Relaxed point defects in InScAgO4Au (P21/m)

Each is one defect in a periodic cell, named by the atoms that it adds and removes. Nearby atoms may have rearranged, and its site needn't be the most stable one. Unless it was free, the lattice is the bulk crystal's, which may come from another functional.

One O vacancy (Ag12Au12In12O47Sc12, charge +2), relaxed in r2SCAN:
95
Lattice="-11.2567 0 0.0068 -5.6283 9.7817 0.0034 0.0075 0 -12.4334" pbc="T T T"
In -4.209 0.815 -12.417
In -4.205 4.07 -12.403
In -9.834 7.342 -12.399
O -7.95 0.816 -11.389
O -2.32 0.816 -11.359
O -13.573 4.072 -11.357
O -7.956 4.067 -11.36
O -13.585 7.347 -11.357
O -7.947 7.342 -11.361
O -10.77 2.439 -11.312
O -5.187 2.432 -11.307
O -10.796 5.703 -11.325
O -5.168 5.709 -11.331
O -16.404 8.973 -11.314
O -10.819 8.98 -11.3
Ag -2.309 0.814 -9.283
Au -10.733 2.397 -9.271
Au -5.27 2.429 -9.265
Ag -7.922 3.997 -9.26
Ag -13.532 4.071 -9.283
Au -10.796 5.688 -9.296
Au -5.166 5.722 -9.3
Ag -7.921 7.344 -9.286
Ag -13.549 7.417 -9.258
Au -16.38 9.012 -9.272
Au -10.915 8.987 -9.26
Ag -7.883 0.843 -9.198
O -10.785 5.668 -7.267
O -5.157 5.742 -7.27
O -2.352 0.815 -7.205
O -10.805 2.391 -7.237
O -5.252 2.467 -7.228
O -13.57 4.07 -7.204
O -7.88 4.051 -7.158
O -7.946 7.339 -7.207
O -13.51 7.358 -7.155
O -10.886 8.946 -7.225
O -16.44 9.02 -7.234
Sc -4.219 0.815 -6.271
Sc -9.803 4.055 -6.279
Sc -4.167 4.122 -6.274
Sc -9.796 7.288 -6.269
Sc -15.433 7.356 -6.281
Sc -1.478 2.455 -6.212
Sc -12.656 5.653 -6.212
Sc -7.027 5.757 -6.216
Sc -7.105 8.955 -6.211
Sc -10.04 0.814 -6.065
Sc -6.933 2.626 -5.968
Sc -12.563 8.785 -5.966
O -8.873 2.35 -5.341
O -3.347 2.453 -5.271
O -14.536 5.73 -5.266
O -8.908 5.68 -5.268
O -8.977 8.957 -5.269
O -14.504 9.059 -5.339
O -6.151 0.814 -5.243
O -11.675 4.032 -5.197
O -6.049 7.376 -5.202
O -0.552 0.814 -5.145
O -6.006 4.189 -5.134
O -11.636 7.221 -5.131
Au -6.123 0.813 -3.183
Ag -8.937 2.404 -3.209
Ag -3.332 2.451 -3.162
Au -11.692 4.055 -3.155
Ag -8.933 5.699 -3.163
Ag -3.307 5.705 -3.167
Au -6.067 7.355 -3.16
Ag -14.567 9.002 -3.208
Ag -8.963 8.959 -3.159
Au -0.492 0.816 -3.113
Au -6.051 4.121 -3.106
Au -11.68 7.286 -3.102
O -11.715 0.817 -1.083
O -6.084 0.815 -1.143
O -3.309 2.444 -1.058
O -8.94 2.454 -1.106
O -11.72 4.073 -1.109
O -6.089 4.073 -1.084
O -8.934 5.715 -1.062
O -3.305 5.696 -1.066
O -11.717 7.339 -1.081
O -6.094 7.339 -1.114
O -14.569 8.956 -1.104
O -8.94 8.967 -1.055
In -9.824 0.815 -0.003
In -7.063 2.438 -0.028
In -1.418 2.447 -0.007
In -9.837 4.074 0.001
In -12.686 5.707 -0.002
In -7.057 5.706 -0.005
In -15.468 7.336 0.005
In -12.693 8.975 -0.025
In -7.048 8.966 -0.007

One O vacancy (Ag12Au12In12O47Sc12, charge +1, atomic moments summing to 0.6 μB), relaxed in r2SCAN:
95
Lattice="-11.2567 0 0.0068 -5.6283 9.7817 0.0034 0.0075 0 -12.4334" pbc="T T T"
In -9.807 0.815 -12.401
In -4.207 0.815 -12.426
In -4.206 4.073 -12.407
In -9.834 7.341 -12.403
O -2.321 0.816 -11.368
O -13.575 4.073 -11.36
O -7.957 4.072 -11.365
O -13.587 7.343 -11.363
O -7.947 7.342 -11.363
O -7.948 0.816 -11.314
O -10.783 2.447 -11.324
O -5.173 2.435 -11.32
O -10.795 5.702 -11.326
O -5.167 5.71 -11.329
O -10.803 8.978 -11.317
O -5.158 8.965 -11.328
Ag -2.302 0.818 -9.275
Au -10.779 2.426 -9.282
Au -5.217 2.437 -9.276
Ag -7.928 3.984 -9.266
Ag -13.546 4.07 -9.27
Au -10.802 5.696 -9.288
Au -5.172 5.717 -9.292
Ag -7.916 7.349 -9.274
Ag -13.554 7.424 -9.263
Au -16.417 8.983 -9.279
Au -10.853 8.978 -9.274
Ag -7.938 0.824 -9.012
O -10.795 5.687 -7.255
O -5.167 5.725 -7.259
O -5.209 8.976 -7.25
O -2.334 0.816 -7.185
O -10.835 2.434 -7.247
O -5.196 2.468 -7.24
O -13.571 4.071 -7.18
O -7.909 4.089 -7.169
O -13.536 7.322 -7.166
O -7.944 7.34 -7.184
O -10.828 8.944 -7.238
Sc -4.21 0.815 -6.27
Sc -9.812 4.063 -6.276
Sc -4.176 4.104 -6.257
Sc -15.441 7.348 -6.273
Sc -9.804 7.306 -6.252
Sc -9.968 0.814 -6.196
Sc -1.457 2.452 -6.19
Sc -12.666 5.669 -6.193
Sc -7.037 5.742 -6.196
Sc -7.086 8.959 -6.188
Sc -6.972 2.568 -6.097
Sc -12.601 8.842 -6.094
O -8.884 2.361 -5.347
O -3.331 2.446 -5.254
O -8.923 5.688 -5.253
O -3.293 5.721 -5.257
O -14.515 9.047 -5.344
O -8.961 8.964 -5.252
O -6.148 0.815 -5.248
O -0.471 0.813 -5.169
O -11.677 4.052 -5.182
O -6.044 4.121 -5.157
O -11.674 7.29 -5.153
O -6.05 7.358 -5.187
Au -6.125 0.815 -3.187
Ag -8.924 2.396 -3.212
Ag -3.329 2.444 -3.16
Ag -8.946 5.7 -3.159
Ag -3.316 5.703 -3.163
Au -6.064 7.344 -3.153
Ag -14.552 9.016 -3.21
Ag -8.959 8.966 -3.157
Au -11.7 0.812 -3.124
Au -11.691 4.066 -3.148
Au -6.07 4.085 -3.121
Au -11.7 7.324 -3.117
O -11.701 0.816 -1.091
O -6.092 0.816 -1.135
O -8.934 2.443 -1.094
O -3.306 2.446 -1.064
O -11.719 4.078 -1.105
O -6.093 4.064 -1.089
O -8.934 5.714 -1.063
O -3.306 5.697 -1.067
O -11.722 7.347 -1.086
O -6.093 7.334 -1.111
O -14.563 8.967 -1.092
O -8.935 8.965 -1.061
In -7.066 2.428 0.004
In -1.418 2.444 -0.014
In -9.835 4.073 0.001
In -12.683 5.71 -0.001
In -7.055 5.703 -0.004
In -15.466 7.338 0.003
In -12.695 8.985 0.005
In -7.047 8.969 -0.012

One Ag vacancy (Ag11Au12In12O48Sc12, charge -1), relaxed in r2SCAN:
95
Lattice="-11.2567 0 0.0068 -5.6283 9.7817 0.0034 0.0075 0 -12.4334" pbc="T T T"
In -9.792 0.813 -12.356
In -4.198 0.812 -12.418
In -7.056 2.414 -12.38
In -9.83 4.074 -12.413
In -4.205 4.07 -12.42
In -15.458 7.333 -12.41
In -9.833 7.339 -12.418
In -12.684 8.994 -12.376
O -2.314 0.814 -11.374
O -13.573 4.076 -11.371
O -7.954 4.094 -11.359
O -13.581 7.315 -11.355
O -7.946 7.334 -11.374
O -7.943 0.813 -11.338
O -5.137 2.447 -11.32
O -10.807 2.459 -11.317
O -10.794 5.707 -11.327
O -5.167 5.702 -11.33
O -10.766 8.96 -11.316
O -5.18 8.95 -11.323
Ag -2.304 0.814 -9.268
Au -5.14 2.443 -9.279
Au -10.838 2.462 -9.276
Ag -13.564 4.073 -9.263
Ag -7.947 4.15 -9.266
Au -10.807 5.709 -9.278
Au -5.181 5.701 -9.281
Ag -13.565 7.26 -9.262
Ag -7.944 7.34 -9.266
Au -5.209 8.95 -9.282
Au -10.766 8.955 -9.276
O -5.161 2.446 -7.254
O -10.819 2.455 -7.25
O -10.79 8.963 -7.251
O -5.191 8.956 -7.255
O -7.947 0.814 -7.162
O -2.31 0.814 -7.175
O -13.574 4.076 -7.168
O -7.951 4.085 -7.186
O -10.812 5.713 -7.246
O -5.183 5.698 -7.249
O -13.579 7.324 -7.182
O -7.945 7.334 -7.171
Sc -9.786 0.813 -6.288
Sc -4.198 0.814 -6.243
Sc -7.072 2.406 -6.248
Sc -1.416 2.443 -6.185
Sc -9.827 4.073 -6.24
Sc -4.204 4.068 -6.233
Sc -12.681 5.713 -6.177
Sc -7.054 5.696 -6.182
Sc -15.455 7.336 -6.236
Sc -9.832 7.34 -6.23
Sc -12.701 9.002 -6.248
Sc -7.044 8.968 -6.181
O -11.69 0.814 -5.17
O -6.057 0.813 -5.183
O -3.301 2.442 -5.244
O -8.941 2.458 -5.25
O -11.698 4.08 -5.172
O -6.075 4.066 -5.175
O -8.937 5.704 -5.243
O -3.31 5.705 -5.247
O -11.703 7.343 -5.172
O -6.07 7.329 -5.176
O -14.57 8.951 -5.246
O -8.93 8.967 -5.242
Ag -3.318 2.438 -3.163
Ag -8.95 2.454 -3.159
Ag -8.952 5.701 -3.16
Ag -3.324 5.704 -3.164
Au -6.074 7.326 -3.15
Ag -14.577 8.951 -3.156
Ag -8.946 8.968 -3.161
Au -11.68 0.813 -3.14
Au -6.056 0.814 -3.15
Au -11.701 4.081 -3.146
Au -6.083 4.056 -3.143
Au -11.711 7.356 -3.14
O -11.681 0.813 -1.088
O -6.068 0.812 -1.102
O -3.293 2.443 -1.068
O -8.938 2.458 -1.06
O -6.1 4.045 -1.09
O -11.716 4.084 -1.103
O -8.939 5.709 -1.065
O -3.311 5.697 -1.069
O -6.088 7.325 -1.107
O -11.728 7.363 -1.087
O -14.566 8.949 -1.056
O -8.921 8.965 -1.066
In -1.412 2.441 -0.02
In -12.679 5.712 -0.016
In -7.05 5.698 -0.019
In -7.041 8.967 -0.018

One Sc vacancy (Ag12Au12In12O48Sc11, charge -3), relaxed in r2SCAN:
95
Lattice="-11.2567 0 0.0068 -5.6283 9.7817 0.0034 0.0075 0 -12.4334" pbc="T T T"
In -9.832 0.815 -12.399
In -4.204 0.816 -12.416
In -9.834 4.073 -12.419
In -4.204 4.076 -12.424
In -15.46 7.339 -12.416
In -9.833 7.336 -12.421
O -7.948 0.816 -11.368
O -2.326 0.817 -11.374
O -13.579 4.08 -11.37
O -7.946 4.079 -11.379
O -13.574 7.336 -11.373
O -7.95 7.334 -11.374
O -10.791 2.449 -11.344
O -5.167 2.448 -11.337
O -10.792 5.709 -11.336
O -5.163 5.704 -11.34
O -10.794 8.965 -11.333
O -5.163 8.964 -11.346
Ag -7.911 0.814 -9.27
Ag -2.298 0.822 -9.274
Au -10.856 2.538 -9.292
Au -5.158 2.451 -9.275
Ag -13.57 4.084 -9.254
Ag -7.93 4.082 -9.276
Au -10.802 5.727 -9.271
Au -5.174 5.69 -9.275
Ag -13.56 7.337 -9.271
Ag -7.936 7.334 -9.258
Au -5.222 8.884 -9.293
Au -10.782 8.965 -9.271
O -7.693 0.816 -7.263
O -5.142 2.456 -7.262
O -10.939 2.689 -7.328
O -10.808 5.741 -7.255
O -5.181 5.674 -7.26
O -5.306 8.73 -7.329
O -10.768 8.958 -7.258
O -2.323 0.817 -7.215
O -13.59 4.094 -7.181
O -7.939 4.09 -7.218
O -13.566 7.324 -7.213
O -7.96 7.321 -7.185
Sc -4.191 0.816 -6.243
Sc -12.613 2.411 -6.191
Sc -7.12 2.405 -6.197
Sc -9.815 4.002 -6.224
Sc -4.191 4.075 -6.238
Sc -12.683 5.709 -6.202
Sc -7.055 5.705 -6.206
Sc -9.819 7.339 -6.233
Sc -15.443 7.412 -6.216
Sc -12.748 9.01 -6.193
Sc -6.985 9.005 -6.197
O -3.316 2.449 -5.254
O -6.045 0.815 -5.152
O -11.711 4.093 -5.152
O -6.052 4.095 -5.179
O -8.921 5.725 -5.246
O -3.294 5.688 -5.25
O -11.678 7.317 -5.176
O -6.083 7.32 -5.156
O -8.944 8.965 -5.25
O -0.728 0.816 -5.076
O -8.796 2.676 -5.139
O -14.423 8.738 -5.134
Ag -3.302 2.441 -3.178
Au -6.063 4.082 -3.165
Ag -8.94 5.693 -3.175
Ag -3.312 5.718 -3.179
Au -11.688 7.332 -3.162
Ag -8.927 8.976 -3.174
Au -6.05 0.815 -3.144
Au -0.557 0.817 -3.116
Ag -8.927 2.466 -3.141
Au -11.712 4.089 -3.143
Au -6.086 7.325 -3.147
Ag -14.553 8.946 -3.138
O -11.709 0.816 -1.062
O -6.082 0.815 -1.089
O -3.302 2.446 -1.06
O -11.718 4.081 -1.09
O -6.087 4.072 -1.102
O -8.933 5.702 -1.061
O -3.304 5.71 -1.065
O -11.715 7.34 -1.099
O -6.089 7.333 -1.093
O -8.93 8.966 -1.056
O -8.934 2.436 -1.049
O -14.562 8.976 -1.046
In -7.049 2.444 -0.015
In -1.418 2.447 -0.014
In -12.675 5.708 -0.015
In -7.046 5.706 -0.02
In -12.677 8.969 -0.011
In -7.046 8.968 -0.01

One Sc vacancy (Ag12Au12In12O48Sc11, charge -2, atomic moments summing to 1 μB), relaxed in r2SCAN:
95
Lattice="-11.2567 0 0.0068 -5.6283 9.7817 0.0034 0.0075 0 -12.4334" pbc="T T T"
In -9.836 0.817 -12.398
In -4.205 0.815 -12.416
In -9.832 4.076 -12.421
In -4.206 4.078 -12.425
In -15.462 7.339 -12.417
In -9.833 7.336 -12.423
O -7.949 0.814 -11.36
O -2.327 0.817 -11.371
O -13.581 4.079 -11.365
O -7.947 4.078 -11.375
O -13.575 7.337 -11.369
O -7.953 7.335 -11.372
O -5.165 2.447 -11.335
O -10.792 2.454 -11.34
O -10.793 5.708 -11.331
O -5.162 5.705 -11.338
O -10.796 8.962 -11.33
O -5.16 8.966 -11.346
Ag -7.878 0.819 -9.272
Ag -2.296 0.819 -9.275
Au -5.161 2.449 -9.275
Au -10.859 2.556 -9.291
Ag -13.581 4.079 -9.253
Ag -7.926 4.088 -9.274
Au -10.805 5.721 -9.269
Au -5.174 5.694 -9.275
Ag -13.556 7.329 -9.269
Ag -7.94 7.337 -9.257
Au -5.217 8.886 -9.294
Au -10.798 8.956 -9.27
O -7.694 0.816 -7.274
O -5.143 2.454 -7.262
O -10.938 2.694 -7.332
O -10.81 5.74 -7.257
O -5.179 5.675 -7.26
O -5.301 8.734 -7.331
O -10.771 8.955 -7.259
O -2.322 0.817 -7.218
O -13.592 4.094 -7.184
O -7.942 4.088 -7.217
O -13.571 7.329 -7.214
O -7.961 7.323 -7.185
Sc -4.192 0.816 -6.243
Sc -12.614 2.41 -6.193
Sc -7.117 2.409 -6.195
Sc -9.814 4.002 -6.215
Sc -4.195 4.074 -6.238
Sc -12.684 5.708 -6.202
Sc -7.054 5.705 -6.208
Sc -9.817 7.338 -6.231
Sc -15.451 7.408 -6.218
Sc -12.743 9.009 -6.194
Sc -6.984 9.003 -6.2
O -3.316 2.448 -5.252
O -6.05 0.812 -5.153
O -11.711 4.09 -5.15
O -6.054 4.093 -5.179
O -8.922 5.722 -5.245
O -3.294 5.687 -5.249
O -11.681 7.315 -5.175
O -6.082 7.322 -5.155
O -8.944 8.966 -5.248
O -0.724 0.818 -5.075
O -8.797 2.664 -5.134
O -14.417 8.729 -5.124
Ag -3.311 2.436 -3.179
Au -6.064 4.079 -3.164
Ag -8.94 5.7 -3.175
Ag -3.312 5.709 -3.18
Au -11.696 7.33 -3.163
Ag -8.916 8.975 -3.175
Au -6.051 0.807 -3.145
Au -0.555 0.822 -3.119
Ag -8.907 2.486 -3.137
Au -11.71 4.088 -3.143
Au -6.08 7.328 -3.147
Ag -14.553 8.937 -3.138
O -11.711 0.819 -1.066
O -6.086 0.813 -1.091
O -8.932 2.434 -1.05
O -3.303 2.446 -1.065
O -11.718 4.081 -1.092
O -6.087 4.074 -1.103
O -8.933 5.703 -1.065
O -3.302 5.712 -1.069
O -11.717 7.338 -1.103
O -6.088 7.335 -1.095
O -14.56 8.98 -1.054
O -8.931 8.969 -1.061
In -7.046 2.446 -0.014
In -1.421 2.448 -0.014
In -12.676 5.707 -0.013
In -7.047 5.707 -0.018
In -12.675 8.967 -0.012
In -7.047 8.967 -0.009

One Au vacancy (Ag12Au11In12O48Sc12, charge -1), relaxed in r2SCAN:
95
Lattice="-11.2567 0 0.0068 -5.6283 9.7817 0.0034 0.0075 0 -12.4334" pbc="T T T"
In -9.833 0.814 -12.414
In -9.821 4.067 -12.406
In -4.199 4.079 -12.418
In -15.449 7.345 -12.403
In -9.827 7.332 -12.413
O -7.983 0.816 -11.352
O -2.356 0.816 -11.38
O -7.927 4.044 -11.376
O -13.568 4.091 -11.358
O -7.94 7.323 -11.362
O -13.554 7.368 -11.372
O -10.806 2.444 -11.32
O -5.144 2.475 -11.318
O -10.785 5.693 -11.32
O -5.157 5.719 -11.324
O -10.772 8.937 -11.314
O -5.178 8.968 -11.323
Ag -7.968 0.817 -9.267
Ag -2.351 0.814 -9.27
Au -10.816 2.441 -9.274
Au -5.154 2.477 -9.28
Ag -7.914 4.046 -9.268
Ag -13.565 4.084 -9.26
Au -10.798 5.696 -9.274
Au -5.171 5.717 -9.279
Ag -7.937 7.33 -9.264
Ag -13.539 7.367 -9.265
Au -10.779 8.937 -9.276
Au -5.188 8.97 -9.277
O -5.159 2.473 -7.254
O -5.174 5.712 -7.251
O -10.786 8.937 -7.25
O -7.983 0.813 -7.191
O -2.325 0.813 -7.181
O -10.812 2.442 -7.246
O -13.573 4.081 -7.176
O -7.943 4.069 -7.18
O -10.802 5.699 -7.247
O -13.57 7.339 -7.178
O -7.945 7.329 -7.179
O -5.185 8.968 -7.25
Sc -9.829 0.813 -6.232
Sc -4.254 0.812 -6.184
Sc -1.435 2.439 -6.202
Sc -9.816 4.065 -6.242
Sc -4.197 4.077 -6.236
Sc -12.677 5.716 -6.193
Sc -7.05 5.692 -6.198
Sc -15.445 7.343 -6.24
Sc -9.825 7.332 -6.23
Sc -7.063 8.969 -6.196
Sc -7.021 2.391 -6.147
Sc -12.652 9.014 -6.146
O -6.074 0.812 -5.266
O -11.711 0.813 -5.172
O -8.939 2.44 -5.238
O -3.299 2.457 -5.24
O -11.7 4.073 -5.175
O -6.066 4.082 -5.173
O -8.927 5.693 -5.246
O -3.299 5.715 -5.249
O -11.693 7.325 -5.17
O -6.072 7.335 -5.179
O -14.567 8.967 -5.235
O -8.928 8.953 -5.233
Ag -9.024 2.483 -3.16
Ag -3.24 2.511 -3.164
Ag -8.936 5.694 -3.159
Ag -3.309 5.712 -3.161
Ag -14.66 8.924 -3.156
Ag -8.871 8.896 -3.159
Au -11.715 0.812 -3.142
Au -11.701 4.075 -3.144
Au -6.07 4.085 -3.148
Au -11.689 7.323 -3.148
Au -6.081 7.331 -3.148
O -11.721 0.815 -1.094
O -6.082 0.814 -1.07
O -8.951 2.446 -1.069
O -3.288 2.465 -1.075
O -11.711 4.074 -1.094
O -6.077 4.094 -1.109
O -8.928 5.699 -1.057
O -3.3 5.712 -1.059
O -11.703 7.317 -1.108
O -6.086 7.337 -1.097
O -8.916 8.945 -1.072
O -14.58 8.965 -1.065
In -7.027 2.406 -0.059
In -12.656 9.005 -0.056
In -4.247 0.815 -0.043
In -1.43 2.445 -0.007
In -12.672 5.717 -0.006
In -7.044 5.696 -0.008
In -7.058 8.968 -0.003

One In vacancy (Ag12Au12In11O48Sc12, charge -3), relaxed in r2SCAN:
95
Lattice="-11.2567 0 0.0068 -5.6283 9.7817 0.0034 0.0075 0 -12.4334" pbc="T T T"
In -4.197 0.816 -12.416
In -9.82 3.99 -12.423
In -4.194 4.075 -12.419
In -9.82 7.338 -12.416
In -15.45 7.423 -12.416
O -13.576 4.071 -11.365
O -7.946 7.344 -11.368
O -7.746 0.815 -11.266
O -2.342 0.817 -11.344
O -5.159 2.459 -11.332
O -7.93 4.101 -11.338
O -10.781 5.711 -11.327
O -5.153 5.701 -11.329
O -13.558 7.314 -11.335
O -5.245 8.81 -11.252
O -10.785 8.953 -11.328
O -10.874 2.603 -11.25
Ag -7.891 0.814 -9.253
Ag -2.285 0.82 -9.269
Au -5.17 2.448 -9.297
Au -10.848 2.517 -9.269
Ag -13.553 4.072 -9.273
Ag -7.935 4.073 -9.264
Au -10.799 5.714 -9.29
Au -5.172 5.698 -9.293
Ag -13.562 7.344 -9.261
Ag -7.92 7.346 -9.276
Au -5.214 8.896 -9.271
Au -10.797 8.962 -9.292
O -5.185 2.449 -7.251
O -7.948 0.815 -7.172
O -2.327 0.816 -7.18
O -10.815 2.453 -7.224
O -13.58 4.082 -7.172
O -7.946 4.078 -7.173
O -10.812 5.712 -7.244
O -5.184 5.702 -7.247
O -13.575 7.335 -7.169
O -7.952 7.332 -7.174
O -10.812 8.964 -7.247
O -5.187 8.962 -7.226
Sc -4.204 0.816 -6.25
Sc -9.839 0.816 -6.249
Sc -7.056 2.443 -6.186
Sc -1.422 2.443 -6.19
Sc -9.834 4.072 -6.241
Sc -4.204 4.075 -6.241
Sc -12.682 5.707 -6.182
Sc -7.054 5.706 -6.185
Sc -15.462 7.341 -6.236
Sc -9.832 7.337 -6.237
Sc -12.685 8.969 -6.181
Sc -7.05 8.97 -6.186
O -8.938 2.443 -5.261
O -3.313 2.446 -5.257
O -3.31 5.706 -5.252
O -14.567 8.97 -5.256
O -8.941 8.967 -5.253
O -11.704 0.816 -5.209
O -6.068 0.815 -5.193
O -11.705 4.083 -5.186
O -6.073 4.073 -5.179
O -8.937 5.705 -5.249
O -11.7 7.338 -5.175
O -6.077 7.329 -5.189
Au -6.048 0.814 -3.154
Au -0.553 0.816 -3.176
Ag -3.294 2.436 -3.152
Ag -8.914 2.496 -3.183
Au -6.087 7.32 -3.151
Ag -14.542 8.913 -3.179
Au -11.713 4.09 -3.148
Au -6.068 4.068 -3.132
Ag -8.948 5.679 -3.146
Ag -3.322 5.731 -3.149
Au -11.693 7.343 -3.129
Ag -8.918 8.976 -3.147
O -0.641 0.817 -1.201
O -8.83 2.617 -1.176
O -14.458 8.795 -1.172
O -6.05 0.814 -1.128
O -3.294 2.452 -1.058
O -11.729 4.104 -1.121
O -6.073 4.068 -1.095
O -8.938 5.709 -1.055
O -3.311 5.703 -1.058
O -11.7 7.344 -1.092
O -6.1 7.31 -1.125
O -8.92 8.961 -1.054
In -12.604 2.403 -0.007
In -7.134 2.397 -0.011
In -12.678 5.71 -0.006
In -7.049 5.704 -0.009
In -12.761 9.015 -0.007
In -6.973 9.011 -0.009

One In vacancy (Ag12Au12In11O48Sc12, charge -2, atomic moments summing to 1 μB), relaxed in r2SCAN:
95
Lattice="-11.2567 0 0.0068 -5.6283 9.7817 0.0034 0.0075 0 -12.4334" pbc="T T T"
In -4.197 0.816 -12.42
In -9.824 3.99 -12.418
In -4.194 4.075 -12.419
In -9.818 7.335 -12.417
In -15.454 7.422 -12.408
O -13.577 4.069 -11.364
O -7.946 7.345 -11.368
O -7.758 0.811 -11.262
O -2.345 0.817 -11.341
O -5.167 2.455 -11.332
O -7.93 4.094 -11.341
O -10.782 5.712 -11.325
O -5.151 5.7 -11.328
O -13.557 7.319 -11.338
O -5.24 8.82 -11.251
O -10.791 8.951 -11.326
O -10.871 2.601 -11.246
Ag -7.822 0.81 -9.257
Ag -2.301 0.814 -9.271
Au -10.841 2.521 -9.269
Au -5.181 2.454 -9.298
Ag -13.551 4.067 -9.274
Ag -7.933 4.082 -9.267
Au -10.801 5.711 -9.291
Au -5.174 5.701 -9.293
Ag -13.565 7.339 -9.263
Ag -7.92 7.35 -9.278
Au -5.22 8.903 -9.272
Au -10.813 8.951 -9.293
O -5.185 2.449 -7.254
O -10.814 8.962 -7.252
O -7.948 0.816 -7.183
O -2.328 0.816 -7.185
O -10.813 2.453 -7.226
O -13.582 4.082 -7.175
O -7.948 4.078 -7.176
O -10.813 5.712 -7.247
O -5.183 5.703 -7.248
O -13.579 7.339 -7.173
O -7.953 7.333 -7.177
O -5.183 8.964 -7.227
Sc -9.843 0.816 -6.248
Sc -4.203 0.816 -6.247
Sc -7.054 2.448 -6.185
Sc -1.424 2.444 -6.192
Sc -9.834 4.073 -6.241
Sc -4.205 4.076 -6.24
Sc -12.684 5.706 -6.187
Sc -7.054 5.706 -6.187
Sc -15.466 7.339 -6.237
Sc -9.831 7.336 -6.235
Sc -12.683 8.967 -6.184
Sc -7.051 8.969 -6.187
O -8.936 2.44 -5.254
O -3.313 2.444 -5.254
O -11.706 0.817 -5.208
O -6.073 0.813 -5.193
O -11.706 4.083 -5.183
O -6.075 4.073 -5.177
O -8.938 5.705 -5.244
O -3.309 5.707 -5.245
O -11.704 7.337 -5.171
O -6.077 7.33 -5.187
O -14.563 8.969 -5.245
O -8.943 8.968 -5.249
Au -6.058 0.811 -3.154
Au -0.549 0.82 -3.175
Ag -3.293 2.431 -3.151
Ag -8.919 2.534 -3.18
Ag -14.508 8.875 -3.175
Au -11.714 4.094 -3.147
Au -6.071 4.068 -3.132
Ag -8.95 5.686 -3.144
Ag -3.33 5.726 -3.147
Au -11.703 7.34 -3.129
Au -6.079 7.324 -3.15
Ag -8.912 8.978 -3.147
O -0.639 0.819 -1.201
O -8.837 2.603 -1.176
O -14.459 8.81 -1.175
O -6.057 0.811 -1.127
O -3.293 2.452 -1.058
O -11.728 4.104 -1.125
O -6.074 4.068 -1.097
O -8.938 5.705 -1.056
O -3.311 5.712 -1.06
O -11.703 7.341 -1.097
O -6.095 7.312 -1.125
O -8.921 8.961 -1.055
In -12.602 2.404 -0.005
In -7.128 2.399 -0.018
In -12.678 5.706 -0.002
In -7.047 5.705 -0.008
In -12.748 9.009 -0.009
In -6.971 9.012 -0.01

One interstitial O atom (Ag12Au12In12O49Sc12, charge -2), loosely relaxed in r2SCAN:
97
Lattice="-11.2567 0 0.0068 -5.6283 9.7817 0.0034 0.0075 0 -12.4334" pbc="T T T"
In -9.813 0.82 -12.367
In -4.186 0.827 -12.369
In -12.655 2.451 -12.42
In -12.649 5.714 -12.395
In -7.025 5.714 -12.405
O -7.919 0.828 -11.359
O -2.291 0.815 -11.357
O -13.557 4.07 -11.371
O -7.941 4.056 -11.425
O -5.108 5.713 -11.376
O -13.558 7.359 -11.371
O -7.941 7.37 -11.441
O -10.779 2.463 -11.313
O -5.153 2.469 -11.321
O -10.757 5.717 -11.32
O -10.782 8.97 -11.312
O -5.153 8.961 -11.322
Ag -2.265 0.842 -9.251
Au -10.811 2.472 -9.259
Au -5.163 2.481 -9.264
Ag -8.106 3.798 -9.293
Au -10.799 5.729 -9.26
Au -4.88 5.722 -9.314
Ag -8.287 7.62 -9.298
Au -10.83 9.002 -9.26
Au -5.163 8.98 -9.266
Ag -7.895 0.83 -9.247
Ag -13.624 4.167 -9.236
Ag -13.616 7.293 -9.24
O -7.115 5.763 -8.727
O -4.9 5.729 -7.264
O -7.935 0.822 -7.153
O -2.305 0.864 -7.161
O -10.814 2.462 -7.229
O -5.166 2.481 -7.234
O -8.049 3.885 -7.15
O -10.799 5.737 -7.229
O -16.425 8.993 -7.23
O -10.817 9.013 -7.23
O -13.538 4.097 -7.122
O -13.541 7.371 -7.132
O -8.062 7.595 -7.125
Sc -7.054 5.745 -6.769
Sc -9.818 0.836 -6.242
Sc -4.19 0.855 -6.245
Sc -12.667 2.479 -6.165
Sc -9.803 4.097 -6.174
Sc -4.183 4.119 -6.174
Sc -12.657 5.734 -6.181
Sc -15.438 7.353 -6.178
Sc -9.804 7.376 -6.158
Sc -12.67 8.992 -6.166
Sc -7.049 2.477 -6.127
Sc -7.05 8.994 -6.123
O -8.868 5.731 -5.335
O -6.076 7.317 -5.257
O -8.949 2.42 -5.18
O -3.289 2.461 -5.217
O -6.073 4.136 -5.243
O -14.503 5.739 -5.174
O -14.55 9.006 -5.213
O -8.955 9.064 -5.169
O -6.05 0.83 -5.147
O -11.674 0.86 -5.139
O -11.689 4.105 -5.135
O -11.7 7.366 -5.133
Au -6.075 4.13 -3.21
Ag -8.812 5.714 -3.241
Au -6.074 7.308 -3.22
Au -11.684 0.837 -3.121
Au -6.059 0.831 -3.128
Ag -8.954 2.421 -3.128
Ag -3.316 2.45 -3.145
Au -11.681 4.097 -3.119
Ag -14.518 5.727 -3.124
Au -11.692 7.352 -3.119
Ag -14.575 8.992 -3.14
Ag -8.953 9.044 -3.123
O -11.693 0.827 -1.076
O -6.063 0.821 -1.082
O -8.935 2.42 -1.056
O -3.29 2.437 -1.053
O -11.697 4.085 -1.079
O -6.064 4.09 -1.142
O -14.51 5.714 -1.056
O -8.905 5.707 -1.116
O -11.697 7.343 -1.079
O -6.061 7.336 -1.15
O -8.937 9.013 -1.057
O -14.547 8.989 -1.048
In -7.031 2.459 -0.038
In -9.813 4.088 -0.011
In -4.189 4.084 -0.007
In -15.448 7.343 0
In -9.811 7.338 -0.021
In -12.662 8.977 0.008
In -7.031 8.967 -0.039
